Relaxed crystal structures

NaInGeSe4 (P21/c), relaxed in r2SCAN+rVV10:
{"group": "P2_1/a", "cell": {"a": 7.768, "b": 15.447, "c": 6.863, "beta": 89.95}, "sites": [["Na", "4e", 0.6483, 0.8854, 0.9768], ["In", "4e", 0.4234, 0.7759, 0.3941], ["Ge", "4e", 0.0953, 0.92, 0.0919], ["Se", "4e", 0.7007, 0.814, 0.5735], ["Se", "4e", -0.0263, 0.7836, 0.0411], ["Se", "4e", 0.3522, 0.9348, 0.2659], ["Se", "4e", 0.8727, 1.0128, 0.2204]]}
